Relaxed surfaces of KSb5Rh8 (P4/mmm)

Miller indices refer to the conventional cell with roughly a = 4.2 Å, c = 16.4 Å. A slab's termination, or an adsorbate's site, needn't be the most stable one. Unless it was free, the lattice is the bulk crystal's, which may come from another functional.

A (001) slab (2 K, 16 Rh and 10 Sb atoms), relaxed in r2SCAN:
28
Lattice="5.9756 0 0 0 5.9756 0 0 0 31.3718" pbc="T T F"
K 0 0 7.974
Sb 2.988 0 9.624
Sb 0 2.988 9.624
Rh 1.494 1.494 11.128
Rh 4.481 1.494 11.128
Rh 1.494 4.481 11.128
Rh 4.481 4.481 11.128
Sb 0 0 12.664
Sb 2.988 2.988 12.665
Rh 1.494 1.494 14.178
Rh 4.482 1.494 14.178
Rh 1.494 4.482 14.178
Rh 4.482 4.482 14.178
Sb 2.988 0 15.686
Sb 0 2.988 15.686
Rh 1.494 1.494 17.194
Rh 4.482 1.494 17.194
Rh 1.494 4.482 17.194
Rh 4.482 4.482 17.194
Sb 0 0 18.707
Sb 2.988 2.988 18.708
Rh 1.493 1.493 20.244
Rh 4.482 1.493 20.244
Rh 1.493 4.482 20.244
Rh 4.482 4.482 20.244
Sb 2.988 0 21.748
Sb 0 2.988 21.748
K 2.988 2.988 23.397

A (213) slab (6 K, 48 Rh and 30 Sb atoms), relaxed in r2SCAN with the first 30 atoms held:
84
Lattice="9.4482 0 0 -1.8896 16.7973 0 0 0 25.7447" pbc="T T F"
Rh 8.503 5.712 10.85
Rh 0.945 15.549 11.338
Rh 7.559 12.37 11.474
Rh 4.724 9.21 11.603
Sb 0.945 0.455 11.731
Rh 1.89 6.031 11.739
Sb 5.669 14.104 11.856
K 3.779 2.551 11.983
Sb 2.834 10.95 11.983
Sb 0 7.795 12.11
Sb 6.614 4.647 12.235
Rh 3.779 15.868 12.227
Rh 0.945 12.689 12.363
Rh 7.559 9.529 12.492
Rh 4.724 6.35 12.628
Rh 6.614 16.187 13.116
Rh 3.779 13.008 13.252
Rh 0.945 9.848 13.382
Sb 6.614 1.092 13.51
Rh 7.559 6.669 13.518
Sb 1.89 14.742 13.635
K 0 3.189 13.762
Sb -0.945 11.587 13.762
Sb 5.669 8.433 13.889
Sb 2.834 5.285 14.014
Rh 0 16.506 14.006
Rh 6.614 13.327 14.142
Rh 3.779 10.167 14.271
Rh 0.945 6.988 14.407
Rh 4.724 0.027 14.895
Rh -0.849 13.915 7.917
Sb 6.624 15.462 8.042
K 2.03 0.905 8.068
Rh 3.031 7.794 8.104
Sb 1.08 9.562 8.287
Sb 3.751 12.649 8.301
Sb 4.908 3.48 8.436
Sb 7.763 6.505 8.503
Rh 1.911 14.42 8.773
Rh -0.794 11.36 8.867
Rh 3.109 5.094 9.039
Rh 0.894 6.662 9.024
Rh 3.944 10.042 9.017
Rh 5.797 8.109 9.066
Rh 4.712 14.749 9.541
Rh 1.854 11.631 9.727
Rh -0.86 8.619 9.821
Rh 5.83 5.352 9.881
Sb 2.867 16.528 9.871
K 7.61 1.812 10.014
Sb 0.972 4.196 10.061
Sb 6.628 10.329 10.093
Sb 0.021 13.452 10.17
Sb 3.877 7.082 10.391
Rh 7.559 15.216 10.403
Rh 4.741 12.031 10.649
Rh 1.93 8.851 10.665
Rh 6.597 10.506 15.095
Rh -0.041 13.686 15.08
Rh 3.779 7.321 15.341
Sb 7.461 15.455 15.354
Sb 1.869 9.085 15.575
Sb 2.808 1.544 15.684
K 5.618 3.928 15.731
Sb 4.709 12.208 15.651
Rh 7.397 0.387 15.864
Sb 8.47 6.009 15.873
Rh 2.749 13.917 15.924
Rh 0.036 10.906 16.017
Rh 6.626 7.788 16.203
Rh 0.67 0.646 16.705
Rh 7.394 12.495 16.728
Rh 5.54 14.428 16.679
Rh 0.995 15.875 16.72
Rh 2.684 11.177 16.878
Rh -0.022 8.117 16.972
Sb 3.575 16.032 17.242
Sb 8.32 2.259 17.309
Sb 7.587 9.888 17.444
Sb 0.809 12.975 17.458
Rh -1.142 14.743 17.641
K 1.75 4.835 17.677
Sb 4.714 7.075 17.702
Rh 2.739 8.622 17.827

A (211) slab (6 K, 48 Rh and 30 Sb atoms), relaxed in r2SCAN with the first 33 atoms held:
84
Lattice="9.4482 0 0 -3.7793 15.9243 0 0 0 26.9999" pbc="T T F"
Rh -0.945 13.263 11.533
Rh 5.669 4.119 11.674
Sb 3.779 11.738 11.715
Sb 0.945 2.66 11.848
Rh -0.945 10.245 11.893
Rh -0.945 7.249 12.251
Sb -2.834 14.834 12.296
Sb 3.779 5.756 12.43
Rh 1.89 13.375 12.471
Rh -0.945 4.231 12.612
Rh 1.89 10.357 12.831
K 3.779 0.897 13.01
Sb 6.614 8.859 13.01
Rh 1.89 7.361 13.189
Rh 4.724 13.487 13.409
Rh 1.89 4.344 13.55
Sb 0 11.962 13.591
Sb 6.614 2.884 13.724
Rh 4.724 10.469 13.769
Rh 4.724 7.473 14.128
Sb 2.834 15.058 14.173
Sb 0 5.98 14.306
Rh -1.89 13.599 14.347
Rh 4.724 4.456 14.488
Rh -1.89 10.582 14.708
K 0 1.121 14.887
Sb 2.834 9.083 14.887
Rh 7.559 7.585 15.066
Rh 0.945 13.711 15.285
Rh 7.559 4.568 15.426
Sb 5.669 12.186 15.467
Sb 2.834 3.108 15.601
Rh 0.945 10.694 15.646
Sb 8.77 2.604 7.863
Rh 6.614 9.949 8.161
Sb 4.774 11.715 8.242
Sb 2.188 5.376 8.615
Rh 0.059 9.66 8.914
K 1.92 0.262 8.952
Rh 6.873 3.66 9.061
Sb 4.967 8.169 9.069
Rh 4.789 5.388 9.226
Rh 0.252 6.829 9.579
Sb 4.667 2.64 9.743
Rh 3.139 10.134 9.7
Sb -1.641 11.544 9.741
Rh 3.12 12.968 9.654
Rh 0.207 3.993 9.756
Rh -1.856 8.356 9.948
Sb 0.989 14.253 10.171
Rh 2.98 7.149 10.401
Rh 1 11.582 10.408
Sb 7.642 5.548 10.508
Rh 5.79 12.965 10.572
K 7.524 0.623 10.824
Rh 2.829 4.08 10.769
Rh 5.728 10.105 10.875
Sb 1.058 8.696 11.093
Rh 5.691 7.075 11.337
Rh 0.923 7.747 15.971
Sb -0.957 15.347 16.032
Sb 5.642 6.201 16.096
Rh 3.748 13.792 16.234
Rh 0.922 4.716 16.341
Rh 3.697 10.817 16.582
Sb -1.01 9.277 16.839
Rh 3.722 7.765 16.869
K 5.718 1.5 17.023
Rh -2.871 13.946 17.137
Rh 3.644 4.964 17.193
Sb 1.868 12.474 17.408
Rh -0.848 6.461 17.648
Rh 6.484 10.88 17.554
Sb 8.385 3.885 17.804
Rh 6.425 7.968 17.789
Rh -0.155 13.954 17.951
Sb 4.68 15.338 17.975
Sb 1.761 6.547 18.14
Rh 1.843 9.33 18.089
Rh 6.23 5.181 18.259
Rh -0.097 11.122 18.265
Sb 4.488 9.493 18.648
K 1.717 1.662 18.771
Sb -1.962 12.637 19.181

A (212) slab (6 K, 48 Rh and 30 Sb atoms), relaxed in r2SCAN with the first 31 atoms held:
84
Lattice="9.4482 0 0 1.8896 16.2572 0 0 0 26.458" pbc="T T F"
Rh 10.393 8.857 11.327
Sb 2.834 4.253 11.456
Rh 3.779 12.012 11.544
Sb 5.669 7.395 11.676
Rh 6.614 15.187 11.756
Sb 8.503 10.545 11.895
Rh 0.945 5.902 12.033
Sb 1.89 13.694 12.113
Rh 3.779 9.077 12.245
Sb 2.834 0.579 12.334
Rh 6.614 12.232 12.463
Rh 9.448 15.407 12.675
K 5.669 2.636 12.814
Rh 3.779 6.122 12.952
Rh 6.614 9.297 13.164
Sb 8.503 4.692 13.294
Rh 9.448 12.451 13.382
Sb 1.89 7.835 13.514
Rh 2.834 15.627 13.594
Sb 4.724 10.984 13.733
Rh 6.614 6.341 13.871
Sb 7.559 14.133 13.951
Rh 9.448 9.516 14.083
Sb 8.503 1.019 14.172
Rh 2.834 12.671 14.301
Rh 5.669 15.846 14.513
K 1.89 3.075 14.652
Rh 9.448 6.561 14.79
Rh 2.834 9.736 15.002
Sb 4.724 5.131 15.131
Rh 5.669 12.891 15.22
Sb 1.091 3.575 7.649
Sb 3.875 6.496 8.016
Rh 5.065 14.035 8.126
Sb 6.668 9.65 8.243
Sb 9.556 12.801 8.425
Sb 2.916 15.385 8.388
Rh 8.676 4.852 8.617
K 3.878 1.492 8.655
Rh 2.006 8.069 8.747
Rh 2.696 12.842 8.831
Rh 4.848 11.329 8.898
Rh 7.641 14.386 9.114
Rh 1.976 5.273 9.281
Sb 6.59 3.81 9.541
Rh 4.774 8.434 9.492
Rh 7.648 11.551 9.668
Sb 9.444 6.94 9.832
Sb 2.836 10.114 9.978
Rh 10.42 14.734 9.972
Rh 4.739 5.47 10.191
Sb 6.617 0.135 10.445
Rh 7.58 8.628 10.404
Sb 5.738 13.226 10.359
Rh 10.416 11.771 10.673
K 9.478 2.094 10.762
Rh 3.797 14.931 10.798
Rh 7.536 5.667 11.113
Sb 7.531 8.307 15.305
Rh 8.508 16.035 15.367
Sb 10.325 11.458 15.594
Rh 2.781 6.8 15.751
Sb 3.674 14.617 15.75
Rh 5.633 10.017 15.997
Rh 8.371 13.069 16.158
Sb 4.721 1.242 16.343
Rh 9.278 0.02 16.425
Rh 5.556 7.162 16.506
Rh 10.268 8.576 16.603
K 7.554 3.63 16.675
Rh 3.721 11.699 16.737
Rh 8.325 10.311 16.851
Rh 1.71 13.436 17.013
Rh 6.669 14.967 17.143
Sb 10.129 6.092 17.234
Rh 2.562 0.243 17.259
Sb 3.655 8.776 17.295
Rh 8.007 7.549 17.62
Sb 6.404 12.019 17.597
Sb 9.223 15.036 17.678
Rh 1.767 10.575 17.848
Rh 4.531 13.795 18
Sb 0.719 1.645 18.15
K 3.437 4.132 18.389

A (214) slab (6 K, 48 Rh and 30 Sb atoms), relaxed in r2SCAN with the first 33 atoms held:
84
Lattice="9.4482 0 0 3.7793 17.5256 0 0 0 25.844" pbc="T T F"
Sb 9.448 8.49 11.041
Rh 7.559 10.254 11.245
Rh 6.614 16.941 11.19
Sb 0.945 1.149 11.408
K 3.779 3.26 11.446
Sb 6.614 5.371 11.484
Rh 3.779 13.792 11.648
Rh 4.724 7.105 11.703
Sb 11.338 15.555 11.852
Rh 9.448 17.348 12.042
Rh 10.393 10.661 12.097
Sb 8.503 12.43 12.299
Rh 6.614 14.199 12.5
Rh 7.559 7.512 12.555
Sb 5.669 9.305 12.745
Rh 8.503 0.23 12.895
Rh 3.779 11.069 12.949
Sb 6.614 1.964 13.113
K 9.448 4.075 13.151
Sb 2.834 6.186 13.189
Rh 10.393 7.92 13.408
Rh 9.448 14.607 13.353
Sb 7.559 16.37 13.557
Rh 1.89 0.638 13.747
Rh 6.614 11.476 13.802
Sb 4.724 13.245 14.004
Rh 12.283 15.014 14.205
Rh 3.779 8.327 14.26
Sb 11.338 10.12 14.45
Rh 4.724 1.045 14.599
Rh 9.448 11.884 14.654
Sb 2.834 2.779 14.818
K 5.669 4.89 14.856
K 1.997 1.247 7.711
Rh 5.082 14.987 7.87
Sb 12.391 16.381 7.863
Sb 4.797 3.595 8.016
Sb 9.56 13.901 8.453
Rh 2.998 5.228 8.561
Rh 7.649 15.602 8.78
Sb 6.634 10.639 8.898
Rh 12.166 14.014 8.862
Rh 5.722 5.65 9.189
Rh 4.861 12.519 9.223
Sb 3.921 7.528 9.251
Rh 10.425 16.129 9.536
K 7.622 2.245 9.561
Sb 4.729 0.331 9.651
Sb 10.339 4.49 9.662
Rh 6.667 8.082 9.849
Rh 2.094 9.248 9.821
Rh 7.632 12.881 9.878
Rh 8.55 6.223 10.12
Sb 5.752 14.706 10.228
Rh 3.812 16.477 10.313
Rh 4.704 9.846 10.435
Sb 2.798 11.606 10.507
Rh 1.911 6.592 10.837
Rh 10.406 13.379 10.858
Sb 8.483 7.071 14.955
Rh 5.618 15.494 14.988
Rh 6.598 8.802 15.125
Sb 13.137 17.209 15.365
Rh 7.392 1.433 15.52
Rh 2.817 12.345 15.508
Sb 10.325 14.076 15.64
Rh 9.481 9.219 15.916
Rh 8.39 15.816 15.894
Rh 0.745 1.999 15.987
Sb 7.608 10.971 16.242
Rh 5.658 12.767 16.333
Rh 2.747 0.258 16.413
Sb 8.323 3.513 16.646
Sb 4.659 8.017 16.665
Rh 11.102 16.276 16.652
Rh 2.74 9.705 16.767
K 1.7 5.871 16.9
Rh 3.793 14.691 16.877
Sb 5.398 0.5 17.026
Rh 8.391 13.291 17.107
Sb 6.41 15.043 17.42
Rh 5.539 10.208 17.494
Sb 3.698 11.914 17.903
Rh 11.129 13.506 17.918

A (313) slab (8 K, 64 Rh and 40 Sb atoms), relaxed in r2SCAN with the first 43 atoms held:
112
Lattice="13.3618 0 0 1.3362 16.312 0 0 0 25.7381" pbc="T T F"
Sb 8.017 13.21 10.925
K 2.672 1.97 11.018
Sb 12.026 7.042 11.111
Rh 6.013 14.863 11.196
Rh 12.694 14.863 11.196
Rh 3.34 8.663 11.389
Rh 10.021 8.663 11.389
Sb 9.353 0.14 11.482
Sb 1.336 10.29 11.666
Sb 5.345 4.129 11.849
Rh 6.013 11.917 11.942
Rh 12.694 11.917 11.942
Rh 3.34 5.718 12.136
Rh 10.021 5.718 12.136
Sb 4.009 13.539 12.221
K 12.026 2.298 12.313
Sb 8.017 7.37 12.406
Rh 2.004 15.191 12.491
Rh 8.685 15.191 12.491
Rh 6.013 8.992 12.684
Rh 12.694 8.992 12.684
Sb 5.345 0.468 12.777
Sb 10.689 10.619 12.961
Sb 1.336 4.457 13.144
Rh 2.004 12.245 13.238
Rh 8.685 12.245 13.238
Rh 6.013 6.046 13.431
Rh 12.694 6.046 13.431
Sb 13.362 13.867 13.516
K 8.017 2.627 13.608
Sb 4.009 7.699 13.701
Rh 4.677 15.519 13.786
Rh 11.358 15.519 13.786
Rh 2.004 9.32 13.979
Rh 8.685 9.32 13.979
Sb 1.336 0.796 14.072
Sb 6.681 10.947 14.256
Sb 10.689 4.786 14.44
Rh 4.677 12.574 14.533
Rh 11.358 12.574 14.533
Rh 2.004 6.375 14.726
Rh 8.685 6.375 14.726
Sb 9.353 14.195 14.811
Sb 4.134 3.283 7.91
Sb 13.395 9.313 7.855
K 10.725 0.28 7.958
Rh 11.42 10.84 8.217
Sb 2.819 12.581 8.381
Rh 2.125 4.566 8.503
Sb 6.781 6.392 8.509
Rh 7.683 14.074 8.641
Sb 5.461 15.317 8.684
Rh 11.44 7.986 8.857
Rh 14.178 14.088 8.889
Rh 4.775 7.88 8.994
Sb 9.378 9.537 8.962
Sb 13.362 3.416 9.158
Rh 5.33 12.762 9.2
Rh 9.248 6.587 9.269
Rh 7.433 11.216 9.424
Rh 14.113 11.268 9.354
Rh 4.773 5.085 9.542
Rh 11.573 5.193 9.454
K 6.71 1.481 9.554
Sb 12.044 12.889 9.575
Sb 2.685 6.682 9.8
Rh 10.059 14.446 10.008
Rh 3.364 14.592 9.989
Sb 9.389 4.115 10.128
Rh 0.718 8.317 10.102
Rh 7.38 8.387 10.132
Sb 1.348 16.203 10.182
Sb 5.341 9.976 10.303
Rh 10.04 11.539 10.618
Rh 3.365 11.569 10.707
Rh 0.685 5.354 10.827
Rh 7.311 5.432 10.893
Sb 13.355 8.033 14.914
Rh 14.049 15.825 15.017
K 3.914 3.035 15.098
Rh 7.306 15.894 15.107
Rh 4.616 9.678 15.199
Rh 11.338 9.675 15.307
Sb 2.648 11.277 15.626
Sb 10.653 0.892 15.717
Sb 6.644 5.056 15.745
Rh 13.924 12.829 15.81
Rh 7.291 12.968 15.76
Rh 4.616 6.66 15.95
Rh 11.297 6.834 15.874
Rh 9.317 11.304 15.853
Sb 5.301 14.558 16.144
K 13.328 3.464 16.381
Sb 9.317 8.397 16.375
Rh 3.199 16.147 16.389
Rh 9.787 16.152 16.383
Rh 7.205 9.902 16.482
Rh 13.863 10.06 16.453
Rh 12.026 14.659 16.509
Rh 2.642 8.536 16.725
Sb 6.615 1.531 16.779
Rh 3.178 13.379 16.919
Rh 7.187 7.151 17.042
Sb 11.829 11.704 16.984
Rh 9.881 13.433 17.208
Sb 2.484 5.993 17.263
Rh 13.643 7.302 17.257
Rh 4.501 0.361 17.448
Sb 14.497 14.846 17.397
Sb 5.158 8.668 17.546
K 9.304 4.624 17.937
Sb 2.461 1.579 18.092

A (212) slab (6 K, 48 Rh and 30 Sb atoms), relaxed in r2SCAN with the first 31 atoms held:
84
Lattice="9.4482 0 0 1.8896 16.2572 0 0 0 26.449" pbc="T T F"
Rh 5.669 13.65 11.317
K 1.89 0.879 11.456
Rh 9.448 4.364 11.594
Rh 2.834 7.54 11.807
Sb 4.724 2.935 11.936
Rh 5.669 10.694 12.024
Sb 7.559 6.077 12.156
Rh 8.503 13.87 12.236
Sb 10.393 9.227 12.375
Rh 2.834 4.584 12.513
Sb 3.779 12.376 12.593
Rh 5.669 7.759 12.725
Sb 6.614 15.519 12.814
Rh 8.503 10.914 12.943
Rh 1.89 14.089 13.155
K 7.559 1.318 13.294
Rh 5.669 4.804 13.432
Rh 8.503 7.979 13.644
Sb 0.945 3.374 13.774
Rh 1.89 11.134 13.862
Sb 3.779 6.517 13.994
Rh 4.724 14.309 14.074
Sb 6.614 9.666 14.213
Rh 8.503 5.023 14.351
Sb 9.448 12.815 14.431
Rh 1.89 8.199 14.563
Sb 2.834 15.958 14.652
Rh 4.724 11.353 14.781
Rh 7.559 14.528 14.993
K 3.779 1.757 15.131
Rh 1.89 5.243 15.27
K 2.178 16.196 7.649
Sb 3.048 2.261 7.994
Rh 1.126 6.505 8.174
Sb 5.881 5.194 8.458
Sb 8.641 8.26 8.552
Rh 6.726 12.664 8.678
Rh 1.212 3.716 8.833
Sb 1.876 11.326 8.886
Rh 8.441 5.276 8.977
Sb 4.791 14.246 8.993
Rh 3.908 6.732 9.164
Rh 2.041 8.64 9.337
Rh 6.767 9.991 9.321
K 5.651 0.274 9.43
Rh 9.477 13.024 9.539
Sb 8.498 2.729 9.74
Rh 3.944 3.913 9.688
Rh 6.704 7.161 9.975
Rh 9.421 10.166 10.206
Rh 2.842 13.293 10.338
Sb 1.982 5.567 10.371
Sb 4.738 8.824 10.427
Rh 6.605 4.173 10.747
Rh 9.486 7.293 10.839
Sb 7.581 11.917 10.85
Sb 10.417 14.988 10.88
Rh 2.849 10.457 11.157
Rh 4.708 8.442 15.423
Sb 6.583 3.925 15.714
Sb 9.432 6.978 15.739
Rh 7.528 11.594 15.757
Rh 10.398 14.724 15.841
Rh 4.723 5.627 16.23
Sb 2.821 10.073 16.163
Sb 5.576 13.308 16.211
Rh 7.591 8.732 16.38
Rh 10.309 11.733 16.613
Sb 8.484 16.15 16.848
Rh 3.612 14.967 16.888
Rh 7.545 5.881 17.043
Rh 10.253 8.894 17.269
Rh 5.509 10.242 17.253
K 9.318 2.445 17.434
Rh 3.653 12.162 17.437
Sb 2.821 4.616 17.567
Rh 8.567 13.608 17.604
Sb 5.689 7.572 17.697
Rh 6.34 15.127 17.763
Rh 0.887 6.2 17.887
Sb 8.386 10.616 18.041
Sb 1.676 13.703 18.134
Rh 6.443 12.358 18.409
Sb 2.647 0.389 18.519

A (112) slab (8 K, 64 Rh and 40 Sb atoms), relaxed in r2SCAN with the first 44 atoms held:
112
Lattice="11.9511 0 0 0 16.9033 0 0 0 26.0743" pbc="T T F"
Sb 2.988 13.024 10.972
Sb 8.963 13.024 10.972
Rh 1.494 1.557 11.429
Rh 4.482 1.557 11.429
Rh 7.469 1.557 11.429
Rh 10.457 1.557 11.429
Sb 0 6.339 11.64
Sb 5.976 6.339 11.64
K 0 14.791 11.64
K 5.976 14.791 11.64
Rh 1.494 11.121 11.85
Rh 4.482 11.121 11.85
Rh 7.469 11.121 11.85
Rh 10.457 11.121 11.85
Sb 2.988 16.557 12.307
Sb 8.963 16.557 12.307
Rh 1.494 4.4 12.504
Rh 4.482 4.4 12.504
Rh 7.469 4.4 12.504
Rh 10.457 4.4 12.504
Sb 2.988 9.157 12.705
Sb 8.963 9.157 12.705
Sb 0 2.465 13.37
Sb 5.976 2.465 13.37
Rh 1.494 7.223 13.571
Rh 4.482 7.223 13.571
Rh 7.469 7.223 13.571
Rh 10.457 7.223 13.571
Sb 0 11.968 13.767
Sb 5.976 11.968 13.767
Rh 1.494 0.501 14.224
Rh 4.482 0.501 14.224
Rh 7.469 0.501 14.224
Rh 10.457 0.501 14.224
Sb 2.988 5.283 14.435
Sb 8.963 5.283 14.435
K 2.988 13.735 14.435
K 8.963 13.735 14.435
Rh 1.494 10.065 14.645
Rh 4.482 10.065 14.645
Rh 7.469 10.065 14.645
Rh 10.457 10.065 14.645
Sb 0 15.501 15.102
Sb 5.976 15.501 15.102
Sb 5.973 11.548 6.908
Sb 0 4.539 7.893
Sb 5.976 4.544 7.867
Sb 11.949 14.09 7.949
Rh 4.586 9.509 7.956
Rh 7.356 9.504 7.956
K 3.074 15.804 8.403
K 8.876 15.808 8.404
Rh 4.425 2.704 8.74
Rh 7.52 2.706 8.744
Sb 3.012 7.526 8.731
Sb 8.941 7.528 8.734
Rh 1.539 2.68 8.753
Rh 10.419 2.683 8.759
Rh 4.512 12.169 8.996
Rh 7.454 12.157 8.986
Rh 10.564 12.348 9.167
Rh 1.38 12.353 9.172
Sb 0.002 0.747 9.443
Sb 5.974 0.798 9.443
Rh 4.455 5.54 9.669
Rh 7.496 5.542 9.674
Rh 1.538 5.569 9.664
Rh 10.414 5.57 9.668
Rh 2.878 10.261 9.665
Rh 9.074 10.254 9.664
Sb 0.001 10.242 9.836
Sb 5.975 10.236 9.978
Sb 2.981 3.585 10.614
Sb 8.97 3.584 10.615
Rh 1.492 8.273 10.751
Rh 4.467 8.264 10.756
Rh 7.484 8.265 10.758
Rh 10.462 8.275 10.757
Rh 1.496 3.349 15.323
Rh 4.477 3.347 15.317
Rh 7.455 3.357 15.316
Rh 10.472 3.358 15.319
Sb 0.007 8.037 15.46
Sb 5.969 8.038 15.459
Sb 8.964 1.386 16.096
Sb 2.987 1.38 16.238
Rh 0.11 1.362 16.409
Rh 5.865 1.368 16.411
Rh 1.449 6.053 16.411
Rh 4.525 6.052 16.406
Rh 7.443 6.08 16.401
Rh 10.483 6.082 16.405
Sb 8.965 10.824 16.632
Sb 2.986 10.875 16.631
Rh 1.608 16.172 16.902
Rh 4.375 16.178 16.908
Rh 7.485 16.369 17.089
Rh 10.427 16.357 17.079
Sb 5.998 4.095 17.34
Sb 11.926 4.096 17.344
Rh 1.449 8.942 17.321
Rh 4.519 8.939 17.315
Rh 7.419 8.916 17.33
Rh 10.514 8.918 17.335
K 6.063 12.717 17.671
K 11.865 12.722 17.671
Rh 7.583 2.118 18.118
Rh 10.353 2.113 18.119
Sb 2.99 14.435 18.126
Sb 2.987 7.083 18.181
Sb 8.963 7.078 18.207
Sb 8.966 0.074 19.167

A (211) slab (6 K, 48 Rh and 30 Sb atoms), relaxed in r2SCAN with the first 34 atoms held:
84
Lattice="9.4482 0 0 -3.7793 15.9243 0 0 0 27.7148" pbc="T T F"
Rh 5.669 4.119 11.674
Sb 3.779 11.738 11.715
Sb 0.945 2.66 11.848
Rh -0.945 10.245 11.893
Rh -0.945 7.249 12.251
Sb -2.834 14.834 12.296
Sb 3.779 5.756 12.43
Rh 1.89 13.375 12.471
Rh -0.945 4.231 12.612
Rh 1.89 10.357 12.831
K 3.779 0.897 13.01
Sb 6.614 8.859 13.01
Rh 1.89 7.361 13.189
Rh 4.724 13.487 13.409
Rh 1.89 4.344 13.55
Sb 0 11.962 13.591
Sb 6.614 2.884 13.724
Rh 4.724 10.469 13.769
Rh 4.724 7.473 14.128
Sb 2.834 15.058 14.173
Sb 0 5.98 14.306
Rh -1.89 13.599 14.347
Rh 4.724 4.456 14.488
Rh -1.89 10.582 14.708
K 0 1.121 14.887
Sb 2.834 9.083 14.887
Rh 7.559 7.585 15.066
Rh 0.945 13.711 15.285
Rh 7.559 4.568 15.426
Sb 5.669 12.186 15.467
Sb 2.834 3.108 15.601
Rh 0.945 10.694 15.646
Rh 0.945 7.697 16.004
Sb -0.945 15.283 16.049
Rh -1.988 11.019 7.57
Sb 5.554 12.998 7.927
Rh 5.08 10.507 8.477
Rh 0.139 9.81 8.817
Sb 4.709 7.973 8.913
K 2.204 0.094 9.052
Rh 7.154 8.987 9.155
Rh 4.965 5.358 9.333
Rh 3.339 12.392 9.283
Rh -0.368 7.276 9.473
Sb 4.837 2.794 9.607
Sb -1.664 11.624 9.909
Rh 3.006 9.83 9.953
Sb 1.292 14.027 10.013
Rh 2.852 6.838 10.312
Rh 1.045 11.538 10.428
Sb 7.511 5.488 10.45
Rh 5.782 13.09 10.531
Rh 2.927 4.02 10.771
K 7.512 0.56 10.865
Rh 5.723 10.165 11.011
Rh 0.769 5.439 11.053
Sb 1.031 8.596 11.099
Rh 5.684 7.191 11.237
Rh -0.827 13.388 11.544
Sb 5.656 6.213 16.159
Rh 3.736 13.77 16.255
Rh 0.96 4.697 16.369
Rh 3.754 10.822 16.593
Sb -0.977 9.309 16.701
K 5.666 1.287 16.928
Rh 3.758 7.809 16.957
Rh -2.86 13.901 17.171
Rh 3.735 4.861 17.308
Sb 1.854 12.384 17.408
Sb 8.488 3.292 17.499
Rh 6.576 10.9 17.523
Rh 6.575 7.958 17.86
Rh -0.119 13.866 17.957
Sb 4.698 15.321 17.995
Sb 1.866 6.491 18.122
Rh 6.621 4.984 18.2
Rh -0.056 10.935 18.397
Sb 4.691 9.539 18.603
Rh -0.044 8.139 18.726
K 1.832 1.59 18.952
Rh -0.108 5.172 18.962
Sb -1.879 12.568 19.203
Sb 4.749 3.838 19.354
Sb 7.591 6.738 19.879
